Relaxed structures: P-3m1 SrMg2As2(10-11) on P4/mmm K2PdCl4(201)

4 cells of SrMg2As2(10-11) on 2 of K2PdCl4(201), with [01-1-1] along [10-2]; the film is strained by +2.3% and −0.4% in the plane and −0.1% along its normal. The learned potential PET-MAD placed the film on the substrate, for up to three pairs of terminations. DFT then relaxed up to 6 Å on each side of the interface, with the rest of the substrate held and the rest of the film rigid, and the same atoms of each slab alone.

The interface (48 As, 56 Cl, 28 K, 48 Mg, 14 Pd and 24 Sr atoms), relaxed in r2SCAN+rVV10:
218
Lattice="0 10.6497 0 -14.0085 0 0 0 0 53.76" pbc="T T F"
Cl -8.628 6.551 7.346
Cl -1.624 6.551 7.346
Cl -12.398 6.538 7.356
Cl -5.394 6.538 7.356
K -10.52 8.86 7.371
K -3.515 8.86 7.371
Pd -7.011 7.605 8.595
Pd -0.007 7.605 8.595
Cl -12.364 8.732 9.805
Cl -8.664 8.733 9.803
Cl -5.359 8.732 9.805
Cl -1.66 8.733 9.803
K -10.509 5.928 9.889
K -3.505 5.928 9.889
Cl -12.36 3.355 10.068
Cl -8.656 3.358 10.067
Cl -5.356 3.355 10.068
Cl -1.651 3.358 10.067
K -7.006 0.776 10.154
K -0.002 0.776 10.154
Pd -7.005 4.454 11.27
Pd -0.001 4.454 11.27
Cl -12.368 5.568 12.484
Cl -8.647 5.569 12.485
Cl -5.364 5.568 12.484
Cl -1.643 5.569 12.485
K -10.509 2.986 12.633
K -3.505 2.986 12.633
K -7.005 8.268 12.603
K -0.001 8.268 12.603
Cl -12.359 0.345 12.733
Cl -5.355 0.345 12.733
Cl -8.656 0.351 12.731
Cl -1.652 0.351 12.731
Pd -7.004 1.436 13.947
Pd 0 1.436 13.947
Cl -12.371 2.513 15.18
Cl -8.641 2.513 15.18
Cl -5.367 2.513 15.18
Cl -1.637 2.513 15.18
K -7.004 5.25 15.266
K 0 5.25 15.266
K -10.506 10.575 15.266
K -3.502 10.575 15.266
Cl -12.371 7.988 15.352
Cl -8.641 7.988 15.352
Cl -5.367 7.988 15.352
Cl -1.637 7.988 15.352
Pd -7.004 9.064 16.585
Pd 0 9.064 16.585
Cl -12.371 10.141 17.818
Cl -8.641 10.141 17.818
Cl -5.367 10.141 17.818
Cl -1.637 10.141 17.818
K -7.004 2.229 17.904
K 0 2.229 17.904
K -10.506 7.554 17.904
K -3.502 7.554 17.904
Cl -12.371 4.966 17.99
Cl -8.641 4.966 17.99
Cl -5.367 4.966 17.99
Cl -1.637 4.966 17.99
Pd -7.004 6.043 19.223
Pd 0 6.043 19.223
Cl -12.359 7.136 20.432
Cl -5.357 7.118 20.446
Cl -1.647 7.125 20.445
K -3.506 4.503 20.515
Cl -8.652 7.115 20.452
K -10.529 4.518 20.551
K -7.012 9.855 20.624
K -0.007 9.882 20.59
Cl -8.647 1.945 20.659
Cl -5.365 1.935 20.673
Cl -1.647 1.943 20.72
Cl -12.384 1.975 20.749
Pd -7.006 3.053 21.881
Pd -0.032 3.071 21.954
K -13.973 6.859 23.018
Cl -8.689 4.131 23.125
Cl -5.319 4.135 23.108
Cl -1.736 4.176 23.131
K -6.996 6.815 23.059
K -10.387 1.31 23.241
Cl -12.395 4.178 23.201
K -3.538 1.262 23.273
Cl -5.343 9.417 23.325
Cl -12.363 9.551 23.299
Cl -8.645 9.386 23.439
Cl -1.618 9.414 23.396
Pd -0.008 10.599 24.554
Pd -6.966 10.395 24.695
K -6.977 3.272 25.436
Cl -12.356 1.272 25.621
K -0.242 3.599 25.645
Cl -1.703 0.824 25.913
Cl -5.315 0.806 25.977
Cl -8.543 0.679 26.117
Mg -1.97 9.895 27.89
Mg -12.5 1.659 28.062
Mg -5.457 7.101 28.156
Mg -9.035 4.436 28.328
As -6.447 4.704 28.509
As -2.895 7.427 28.522
Sr -6.683 1.369 28.66
As -9.997 2.105 28.697
Sr -10.151 9.545 28.7
As -13.444 9.988 28.702
Sr -3.211 4.187 28.919
Sr -13.716 6.904 28.942
As -0.028 3.691 29.01
As -10.533 6.392 29.09
As -6.965 8.981 29.108
As -3.48 1.075 29.15
Mg -0.945 1.315 29.917
Mg -11.55 4.019 29.905
Mg -7.989 6.73 29.912
Mg -4.407 9.364 29.876
Mg -6.17 4.362 31.193
Mg -2.651 7.066 31.2
Mg -9.646 1.719 31.267
Mg -13.13 9.693 31.269
As -7.078 1.997 31.969
As -3.594 4.677 31.974
As -0.087 7.309 32.012
As -10.564 9.982 31.983
Sr -3.872 1.482 32.245
Sr -0.367 4.133 32.234
Sr -10.857 6.811 32.238
Sr -7.352 9.474 32.223
As -0.637 0.967 32.529
As -11.166 3.634 32.518
As -7.639 6.273 32.498
As -4.132 8.949 32.5
Mg -12.089 1.247 33.235
Mg -8.587 3.91 33.235
Mg -5.084 6.572 33.235
Mg -1.582 9.235 33.235
Mg -6.781 1.641 34.621
Mg -3.279 4.303 34.621
Mg -13.785 6.966 34.621
Mg -10.283 9.628 34.621
As -4.218 1.931 35.378
As -0.716 4.593 35.378
As -11.223 7.256 35.378
As -7.721 9.918 35.378
Sr -1.002 1.408 35.618
Sr -11.509 4.07 35.618
Sr -8.007 6.732 35.618
Sr -4.505 9.395 35.618
As -11.795 0.888 35.859
As -8.293 3.551 35.859
As -4.791 6.213 35.859
As -1.289 8.876 35.859
Mg -9.233 1.179 36.618
Mg -5.731 3.842 36.618
Mg -2.229 6.504 36.618
Mg -12.735 9.167 36.618
Mg -3.926 1.573 38.004
Mg -0.423 4.235 38.004
Mg -10.93 6.898 38.004
Mg -7.428 9.56 38.004
As -1.363 1.863 38.761
As -11.869 4.525 38.761
As -8.367 7.188 38.761
As -4.865 9.85 38.761
Sr -12.155 1.339 39.001
Sr -8.653 4.002 39.001
Sr -5.151 6.664 39.001
Sr -1.649 9.327 39.001
As -8.94 0.82 39.241
As -5.438 3.482 39.241
As -1.935 6.145 39.241
As -12.442 8.807 39.241
Mg -6.378 1.111 40
Mg -2.876 3.774 40
Mg -13.382 6.436 40
Mg -9.88 9.098 40
Mg -1.07 1.505 41.386
Mg -11.576 4.167 41.386
Mg -8.074 6.829 41.386
Mg -4.572 9.492 41.386
As -12.52 1.792 42.103
As -9.017 4.455 42.103
As -5.515 7.117 42.103
As -2.013 9.78 42.103
Sr -9.307 1.279 42.371
Sr -5.805 3.942 42.371
Sr -2.303 6.604 42.371
Sr -12.809 9.267 42.371
As -6.079 0.757 42.642
As -2.577 3.42 42.642
As -13.084 6.082 42.642
As -9.581 8.744 42.642
Mg -3.503 1.031 43.387
Mg -0.001 3.694 43.387
Mg -10.508 6.356 43.387
Mg -7.005 9.019 43.387
Mg -12.178 1.376 44.695
Mg -8.676 4.038 44.695
Mg -5.174 6.7 44.695
Mg -1.672 9.363 44.695
As -9.662 1.72 45.538
As -6.159 4.382 45.538
As -2.657 7.045 45.538
As -13.164 9.707 45.538
Sr -6.476 1.251 45.749
Sr -2.974 3.913 45.749
Sr -13.48 6.575 45.749
Sr -9.978 9.238 45.749
As -3.229 0.716 46.023
As -13.735 3.378 46.023
As -10.233 6.041 46.023
As -6.731 8.703 46.023
Mg -0.676 1.009 46.415
Mg -11.182 3.672 46.415
Mg -7.68 6.334 46.415
Mg -4.178 8.997 46.415

The strained slab of P-3m1 SrMg2As2(10-11) alone (48 As, 48 Mg and 24 Sr atoms), relaxed in r2SCAN+rVV10:
120
Lattice="0 10.6497 0 -14.0085 0 0 0 0 32" pbc="T T F"
Mg -12.494 1.772 6.895
Mg -8.99 4.434 6.895
Mg -5.489 7.096 6.895
Mg -1.986 9.758 6.896
As -9.935 2.06 7.289
As -6.431 4.722 7.289
As -2.931 7.384 7.29
As -13.436 10.047 7.289
Sr -6.688 1.524 7.559
Sr -3.186 4.186 7.559
Sr -13.693 6.849 7.56
Sr -10.191 9.511 7.559
As -3.505 1.051 7.773
As -0.001 3.714 7.772
As -10.508 6.377 7.772
As -7.007 9.039 7.772
Mg -0.99 1.401 8.618
Mg -11.496 4.064 8.617
Mg -7.995 6.726 8.618
Mg -4.492 9.387 8.618
Mg -9.66 1.74 9.923
Mg -6.158 4.402 9.923
Mg -2.656 7.064 9.924
Mg -13.162 9.727 9.924
As -7.087 2.015 10.667
As -3.585 4.677 10.668
As -0.083 7.34 10.668
As -10.589 10.002 10.667
Sr -3.86 1.488 10.941
Sr -0.356 4.15 10.941
Sr -10.863 6.812 10.941
Sr -7.361 9.476 10.941
As -0.646 0.977 11.206
As -11.153 3.639 11.206
As -7.65 6.302 11.206
As -4.148 8.964 11.206
Mg -12.096 1.265 11.925
Mg -8.594 3.928 11.925
Mg -5.092 6.59 11.925
Mg -1.589 9.253 11.925
Mg -6.788 1.659 13.311
Mg -3.286 4.321 13.311
Mg -13.793 6.984 13.311
Mg -10.29 9.646 13.311
As -4.226 1.949 14.068
As -0.723 4.611 14.068
As -11.23 7.273 14.068
As -7.728 9.936 14.068
Sr -1.01 1.425 14.308
Sr -11.516 4.088 14.308
Sr -8.014 6.75 14.308
Sr -4.512 9.413 14.308
As -11.802 0.906 14.549
As -8.3 3.568 14.549
As -4.798 6.231 14.549
As -1.296 8.893 14.549
Mg -9.24 1.197 15.308
Mg -5.738 3.86 15.308
Mg -2.236 6.522 15.308
Mg -12.742 9.184 15.308
Mg -3.933 1.591 16.694
Mg -0.431 4.253 16.694
Mg -10.937 6.915 16.694
Mg -7.435 9.578 16.694
As -1.37 1.881 17.451
As -11.876 4.543 17.451
As -8.374 7.205 17.451
As -4.872 9.868 17.451
Sr -12.163 1.357 17.691
Sr -8.661 4.02 17.691
Sr -5.158 6.682 17.691
Sr -1.656 9.344 17.691
As -8.947 0.838 17.931
As -5.445 3.5 17.931
As -1.943 6.163 17.931
As -12.449 8.825 17.931
Mg -6.385 1.129 18.69
Mg -2.883 3.791 18.69
Mg -13.389 6.454 18.69
Mg -9.887 9.116 18.69
Mg -1.077 1.522 20.076
Mg -11.584 4.185 20.076
Mg -8.082 6.847 20.076
Mg -4.579 9.51 20.076
As -12.527 1.81 20.793
As -9.025 4.473 20.793
As -5.522 7.135 20.793
As -2.02 9.798 20.793
Sr -9.314 1.297 21.061
Sr -5.812 3.959 21.061
Sr -2.31 6.622 21.061
Sr -12.816 9.284 21.061
As -6.087 0.775 21.332
As -2.584 3.437 21.332
As -13.091 6.1 21.332
As -9.589 8.762 21.332
Mg -3.51 1.049 22.077
Mg -0.008 3.712 22.077
Mg -10.515 6.374 22.077
Mg -7.013 9.036 22.077
Mg -12.186 1.393 23.385
Mg -8.683 4.056 23.385
Mg -5.181 6.718 23.385
Mg -1.679 9.381 23.385
As -9.669 1.738 24.228
As -6.167 4.4 24.228
As -2.664 7.063 24.228
As -13.171 9.725 24.228
Sr -6.483 1.268 24.439
Sr -2.981 3.931 24.439
Sr -13.487 6.593 24.439
Sr -9.985 9.256 24.439
As -3.236 0.734 24.713
As -13.743 3.396 24.713
As -10.241 6.059 24.713
As -6.738 8.721 24.713
Mg -0.683 1.027 25.105
Mg -11.189 3.69 25.105
Mg -7.687 6.352 25.105
Mg -4.185 9.014 25.105
